Relaxed point defects in Cu2BeSnSe4 (I-4)

Each is one defect in a periodic cell, named by the atoms that it adds and removes. Nearby atoms may have rearranged, and its site needn't be the most stable one. Unless it was free, the lattice is the bulk crystal's, which may come from another functional.

C in place of one Se atom (Be6CCu12Se23Sn6, charge -2), loosely relaxed in r2SCAN:
48
Lattice="2.7966 -8.3898 -5.5078 2.7966 8.3898 -5.5078 8.3898 -2.7966 5.5078" pbc="T T T"
Cu 5.604 0.016 -10.949
Cu 5.595 -2.775 -8.277
Sn 8.112 0.197 -7.983
Cu 5.998 2.529 -7.886
Se 9.939 -1.373 -6.816
Se 4.434 4.166 -6.774
Se 6.856 -4.181 -6.739
Se 4.359 -1.373 -6.748
C 6.797 1.212 -6.708
Cu 7.955 2.521 -5.896
Be 5.789 0.217 -5.735
Be 5.616 -5.593 -5.455
Cu 2.84 -2.819 -5.507
Cu 8.432 -2.752 -5.522
Be 11.144 -0.023 -5.506
Cu 2.85 2.809 -5.539
Be 5.596 5.61 -5.472
Se 9.69 1.33 -4.385
Se 9.783 -4.344 -4.258
Se 6.994 -1.225 -4.311
Se 4.231 1.242 -4.295
Se 7.02 4.296 -4.3
Se 6.909 -6.898 -4.192
Se 4.181 -4.381 -4.203
Se 12.619 -1.194 -4.193
Se 4.245 6.869 -4.226
Cu 8.348 -5.589 -2.766
Sn 5.617 -2.765 -2.786
Sn 11.222 -2.798 -2.767
Cu 2.799 0.017 -2.782
Cu 8.412 0.027 -2.812
Sn 11.174 2.723 -2.756
Sn 5.575 2.813 -2.783
Se 9.644 -1.394 -1.269
Se 7.12 1.403 -1.253
Se 9.648 -6.986 -1.241
Se 7.063 -4.233 -1.226
Se 4.06 -1.382 -1.247
Se 1.548 1.402 -1.234
Se 9.67 4.216 -1.227
Be 8.379 -2.822 -0.02
Cu 5.56 0.031 0.032
Be 8.39 2.815 -0.012
Se 9.783 -4.066 1.235
Se 6.998 -1.537 1.225
Se 9.8 1.537 1.221
Cu 5.592 -2.81 2.732
Sn 8.394 0.005 2.757

C in place of one Se atom (Be6CCu12Se23Sn6), loosely relaxed in r2SCAN:
48
Lattice="2.7966 -8.3898 -5.5078 2.7966 8.3898 -5.5078 8.3898 -2.7966 5.5078" pbc="T T T"
Cu 5.699 -2.815 -8.364
Sn 8.009 0.056 -8.138
Cu 5.721 2.259 -8.073
Se 4.946 -0.879 -7.088
C 6.235 0.68 -7.029
Se 9.829 -1.355 -6.839
Se 4.424 4.086 -6.818
Se 6.786 -4.164 -6.698
Cu 8.383 -2.77 -5.545
Cu 2.844 2.862 -5.476
Be 5.575 -5.608 -5.439
Be 5.881 0.301 -5.366
Se 12.525 -1.19 -4.386
Se 4.213 6.819 -4.406
Se 9.755 -4.325 -4.279
Se 9.745 1.253 -4.257
Se 6.856 -6.913 -4.16
Se 7.058 -1.225 -4.213
Se 4.241 1.304 -4.217
Se 6.946 4.356 -4.244
Se 4.172 -4.469 -4.088
Cu 8.334 -5.588 -2.834
Sn 5.591 -2.748 -2.754
Sn 11.199 -2.734 -2.833
Cu 2.854 0.011 -2.741
Cu 8.386 0.029 -2.664
Sn 5.572 2.842 -2.666
Sn 11.228 2.759 -2.726
Se 9.576 -6.98 -1.302
Se 7.2 -4.14 -1.272
Se 9.634 4.185 -1.268
Se 4.07 -1.388 -1.212
Se 9.714 -1.357 -1.205
Se 1.556 1.401 -1.243
Se 7.091 1.395 -1.169
Be 8.292 -8.382 -0.094
Be 2.795 -2.831 -0.068
Be 8.447 -2.764 -0.007
Be 8.38 2.816 0.015
Cu 5.549 0.01 0.101
Cu 5.896 -5.246 0.33
Cu 10.871 -6.003 0.395
Se 9.841 -4.047 1.257
Se 7.023 -1.546 1.251
Se 9.785 1.571 1.264
Cu 5.58 -2.774 2.749
Sn 8.403 0.012 2.767
Cu 8.36 -2.777 5.46

C in place of one Se atom (Be6CCu12Se23Sn6, charge -1, atomic moments summing to 0.8 μB), loosely relaxed in r2SCAN:
48
Lattice="2.7966 -8.3898 -5.5078 2.7966 8.3898 -5.5078 8.3898 -2.7966 5.5078" pbc="T T T"
Cu 5.582 0.024 -10.967
Cu 5.594 -2.783 -8.273
Sn 8.149 0.143 -8.022
Cu 6.109 2.581 -7.853
Se 9.928 -1.365 -6.784
Se 4.394 4.173 -6.796
Se 6.858 -4.181 -6.735
Se 4.375 -1.37 -6.743
C 6.843 1.194 -6.699
Cu 8.014 2.526 -5.931
Be 5.803 0.198 -5.72
Be 5.621 -5.593 -5.46
Cu 2.839 -2.803 -5.503
Cu 8.441 -2.779 -5.514
Be 11.185 -0.012 -5.508
Cu 2.852 2.799 -5.526
Be 5.572 5.615 -5.479
Se 9.704 1.297 -4.368
Se 7.015 -1.238 -4.305
Se 4.243 1.237 -4.303
Se 6.992 4.306 -4.3
Se 6.91 -6.896 -4.185
Se 4.194 -4.355 -4.2
Se 9.791 -4.342 -4.246
Se 12.652 -1.197 -4.151
Se 4.218 6.882 -4.229
Cu 8.353 -5.593 -2.761
Sn 5.601 -2.726 -2.781
Cu 2.799 0.034 -2.787
Cu 8.395 0.038 -2.78
Sn 5.567 2.805 -2.769
Sn 11.164 2.78 -2.774
Cu 8.377 5.586 -2.766
Sn 11.214 -2.799 -2.749
Se 9.643 -1.386 -1.262
Se 9.659 -6.983 -1.242
Se 7.071 -4.203 -1.248
Se 4.039 -1.366 -1.242
Se 1.545 1.41 -1.233
Se 7.11 1.409 -1.237
Se 9.653 4.211 -1.232
Be 8.371 -2.799 -0.014
Cu 5.551 0.031 0.034
Be 8.39 2.805 0.002
Se 9.783 -4.053 1.233
Se 6.984 -1.53 1.235
Se 9.803 1.535 1.227
Sn 8.398 0.006 2.748
